Relaxed crystal structures

In4Sn3O12 (P-1), relaxed in r2SCAN+rVV10:
{"group": "P-1", "cell": {"a": 6.163, "b": 6.259, "c": 12.47, "alpha": 99.46, "beta": 99.58, "gamma": 99.29}, "sites": [["In", "2i", 0.1055, 0.1345, 0.4065], ["In", "2i", 0.1851, 0.3928, 0.6837], ["In", "2i", 0.2021, 0.3957, 0.1853], ["In", "2i", 0.3621, 0.6849, 0.9482], ["Sn", "2i", 0.1022, 0.1411, 0.9082], ["Sn", "2i", 0.3588, 0.6764, 0.4483], ["Sn", "2i", 0.4941, 0.9943, 0.7475], ["O", "2i", 0.0738, 0.4134, 0.8414], ["O", "2i", 0.0862, 0.8364, 0.9625], ["O", "2i", 0.09, 0.8192, 0.4603], ["O", "2i", 0.0946, 0.4232, 0.3424], ["O", "2i", 0.1818, 0.0453, 0.2004], ["O", "2i", 0.1809, 0.0553, 0.7051], ["O", "2i", 0.3112, 0.4091, 0.0371], ["O", "2i", 0.3298, 0.4267, 0.5432], ["O", "2i", 0.4084, 0.6998, 0.2891], ["O", "2i", 0.4164, 0.6819, 0.7792], ["O", "2i", 0.4318, 0.0997, 0.9036], ["O", "2i", 0.455, 0.1102, 0.4113]]}

Pb3In4O12 (P-1), relaxed in r2SCAN+rVV10:
{"group": "P-1", "cell": {"a": 6.349, "b": 6.366, "c": 12.734, "alpha": 99.71, "beta": 99.82, "gamma": 99.64}, "sites": [["In", "2i", 0.1015, 0.138, 0.406], ["In", "2i", 0.1834, 0.3958, 0.6822], ["In", "2i", 0.1908, 0.3961, 0.1814], ["In", "2i", 0.3628, 0.6808, 0.9468], ["Pb", "2i", 0.1054, 0.1408, 0.9068], ["Pb", "2i", 0.3593, 0.6843, 0.446], ["Pb", "2i", 0.4934, 0.9938, 0.7498], ["O", "2i", 0.0765, 0.4197, 0.839], ["O", "2i", 0.0852, 0.8241, 0.9596], ["O", "2i", 0.082, 0.8241, 0.4608], ["O", "2i", 0.0827, 0.4185, 0.339], ["O", "2i", 0.1808, 0.0619, 0.2036], ["O", "2i", 0.1762, 0.064, 0.7057], ["O", "2i", 0.3187, 0.4202, 0.0405], ["O", "2i", 0.3219, 0.4209, 0.5424], ["O", "2i", 0.4078, 0.6845, 0.2814], ["O", "2i", 0.4102, 0.6747, 0.7814], ["O", "2i", 0.4395, 0.095, 0.9114], ["O", "2i", 0.4376, 0.0951, 0.4113]]}

Pb3Ga4O12 (P-1), relaxed in r2SCAN+rVV10:
{"group": "P-1", "cell": {"a": 6.299, "b": 5.967, "c": 12.01, "alpha": 99.21, "beta": 98.1, "gamma": 99.32}, "sites": [["Ga", "2i", 0.0649, 0.1193, 0.4041], ["Ga", "2i", 0.1594, 0.4197, 0.6816], ["Ga", "2i", 0.1846, 0.4285, 0.1689], ["Ga", "2i", 0.373, 0.6901, 0.9604], ["Pb", "2i", 0.106, 0.1212, 0.8993], ["Pb", "2i", 0.3553, 0.6804, 0.4417], ["Pb", "2i", 0.5025, 0.9649, 0.7471], ["O", "2i", 0.0186, 0.377, 0.8132], ["O", "2i", 0.1011, 0.8012, 0.966], ["O", "2i", 0.0489, 0.8094, 0.4558], ["O", "2i", 0.072, 0.3987, 0.3509], ["O", "2i", 0.1961, 0.122, 0.1877], ["O", "2i", 0.1853, 0.0595, 0.7021], ["O", "2i", 0.3089, 0.4321, 0.0335], ["O", "2i", 0.3517, 0.4874, 0.5769], ["O", "2i", 0.3962, 0.6757, 0.269], ["O", "2i", 0.3581, 0.6574, 0.8004], ["O", "2i", 0.4485, 0.1031, 0.9149], ["O", "2i", 0.3802, 0.0859, 0.4177]]}

In4Ge3O12 (P-1), relaxed in r2SCAN+rVV10:
{"group": "P-1", "cell": {"a": 5.894, "b": 6.143, "c": 12.476, "alpha": 99.39, "beta": 104.08, "gamma": 95.86}, "sites": [["In", "2i", 0.0893, 0.1389, 0.4117], ["In", "2i", 0.2176, 0.4057, 0.6907], ["In", "2i", 0.213, 0.4015, 0.1823], ["In", "2i", 0.3748, 0.7135, 0.9598], ["Ge", "2i", 0.0608, 0.1634, 0.8974], ["Ge", "2i", 0.3488, 0.6543, 0.4479], ["Ge", "2i", 0.5077, 0.9793, 0.7105], ["O", "2i", 0.0917, 0.4104, 0.8409], ["O", "2i", 0.028, 0.7662, 0.9792], ["O", "2i", 0.0949, 0.8051, 0.4574], ["O", "2i", 0.1066, 0.4221, 0.3388], ["O", "2i", 0.1776, 0.0228, 0.2052], ["O", "2i", 0.2205, 0.0577, 0.6979], ["O", "2i", 0.4189, 0.5317, 0.0917], ["O", "2i", 0.3383, 0.4498, 0.5443], ["O", "2i", 0.3983, 0.7305, 0.3144], ["O", "2i", 0.4391, 0.7249, 0.7649], ["O", "2i", 0.3268, 0.0566, 0.9281], ["O", "2i", 0.4564, 0.1361, 0.4254]]}

Ga4Sn3O12 (P-1), relaxed in r2SCAN+rVV10:
{"group": "P-1", "cell": {"a": 6.016, "b": 5.902, "c": 11.791, "alpha": 98.35, "beta": 98.21, "gamma": 98.77}, "sites": [["Ga", "2i", 0.0768, 0.1197, 0.4023], ["Ga", "2i", 0.1729, 0.4166, 0.6867], ["Ga", "2i", 0.1878, 0.4161, 0.1817], ["Ga", "2i", 0.3697, 0.6788, 0.956], ["Sn", "2i", 0.1028, 0.1319, 0.9055], ["Sn", "2i", 0.3605, 0.6813, 0.4483], ["Sn", "2i", 0.5027, 0.9886, 0.7519], ["O", "2i", 0.0514, 0.4075, 0.8327], ["O", "2i", 0.1099, 0.8244, 0.9704], ["O", "2i", 0.0816, 0.8237, 0.466], ["O", "2i", 0.08, 0.4079, 0.3484], ["O", "2i", 0.1842, 0.0924, 0.1937], ["O", "2i", 0.1818, 0.0736, 0.704], ["O", "2i", 0.3101, 0.4221, 0.0407], ["O", "2i", 0.3371, 0.4478, 0.5625], ["O", "2i", 0.3802, 0.6862, 0.2769], ["O", "2i", 0.3781, 0.6758, 0.7916], ["O", "2i", 0.4446, 0.1192, 0.9108], ["O", "2i", 0.4159, 0.1003, 0.4111]]}

Ga4Ge3O12 (P-1), relaxed in r2SCAN+rVV10:
{"group": "P-1", "cell": {"a": 5.588, "b": 5.772, "c": 11.491, "alpha": 97.74, "beta": 97.89, "gamma": 97.47}, "sites": [["Ga", "2i", 0.0864, 0.1204, 0.4023], ["Ga", "2i", 0.1792, 0.4081, 0.687], ["Ga", "2i", 0.2195, 0.4126, 0.1961], ["Ga", "2i", 0.3695, 0.6773, 0.9539], ["Ge", "2i", 0.0882, 0.1351, 0.9085], ["Ge", "2i", 0.3687, 0.6796, 0.457], ["Ge", "2i", 0.4952, 0.9967, 0.7458], ["O", "2i", 0.0688, 0.4062, 0.8429], ["O", "2i", 0.11, 0.8433, 0.9731], ["O", "2i", 0.0982, 0.8148, 0.4665], ["O", "2i", 0.0866, 0.4094, 0.3434], ["O", "2i", 0.1791, 0.0553, 0.1966], ["O", "2i", 0.1934, 0.0694, 0.6899], ["O", "2i", 0.3119, 0.4201, 0.0469], ["O", "2i", 0.3352, 0.4442, 0.5533], ["O", "2i", 0.3846, 0.7102, 0.2941], ["O", "2i", 0.4043, 0.6902, 0.7811], ["O", "2i", 0.4218, 0.1201, 0.8969], ["O", "2i", 0.4379, 0.1214, 0.4097]]}

Ga4Ge3O12 (P-1), relaxed in r2SCAN+rVV10:
{"group": "P-1", "cell": {"a": 5.645, "b": 5.807, "c": 11.367, "alpha": 95.46, "beta": 95.66, "gamma": 95.37}, "sites": [["Ga", "2i", 0.0732, 0.1114, 0.3954], ["Ga", "2i", 0.197, 0.4247, 0.6948], ["Ga", "2i", 0.2219, 0.4311, 0.1991], ["Ga", "2i", 0.39, 0.6976, 0.9628], ["Ge", "2i", 0.0682, 0.1128, 0.8966], ["Ge", "2i", 0.387, 0.7002, 0.4658], ["Ge", "2i", 0.4918, 0.9961, 0.7469], ["O", "2i", 0.0564, 0.3902, 0.8409], ["O", "2i", 0.1012, 0.8348, 0.9717], ["O", "2i", 0.1087, 0.8228, 0.4708], ["O", "2i", 0.0659, 0.3979, 0.3362], ["O", "2i", 0.1918, 0.058, 0.1979], ["O", "2i", 0.1926, 0.0747, 0.6952], ["O", "2i", 0.3211, 0.4441, 0.0523], ["O", "2i", 0.3271, 0.4479, 0.5493], ["O", "2i", 0.3974, 0.7087, 0.2996], ["O", "2i", 0.404, 0.6935, 0.7844], ["O", "2i", 0.4115, 0.1093, 0.8996], ["O", "2i", 0.4327, 0.1184, 0.4076]]}

Pb3Ga4O12 (P-1), relaxed in r2SCAN:
{"group": "P-1", "cell": {"a": 6.324, "b": 6.002, "c": 12.011, "alpha": 99.22, "beta": 97.99, "gamma": 99.33}, "sites": [["Ga", "2i", 0.0641, 0.1182, 0.4039], ["Ga", "2i", 0.1582, 0.4245, 0.6814], ["Ga", "2i", 0.1854, 0.4289, 0.1693], ["Ga", "2i", 0.3703, 0.69, 0.9609], ["Pb", "2i", 0.1058, 0.1218, 0.8988], ["Pb", "2i", 0.3551, 0.681, 0.4423], ["Pb", "2i", 0.5034, 0.9652, 0.7478], ["O", "2i", 0.0187, 0.3779, 0.8126], ["O", "2i", 0.1015, 0.8038, 0.9662], ["O", "2i", 0.0465, 0.809, 0.4547], ["O", "2i", 0.0728, 0.3984, 0.352], ["O", "2i", 0.1964, 0.123, 0.1877], ["O", "2i", 0.1855, 0.0559, 0.7031], ["O", "2i", 0.306, 0.4332, 0.0331], ["O", "2i", 0.353, 0.4903, 0.5779], ["O", "2i", 0.3954, 0.6764, 0.2695], ["O", "2i", 0.3588, 0.6583, 0.8012], ["O", "2i", 0.4486, 0.1061, 0.9153], ["O", "2i", 0.3793, 0.0855, 0.4178]]}
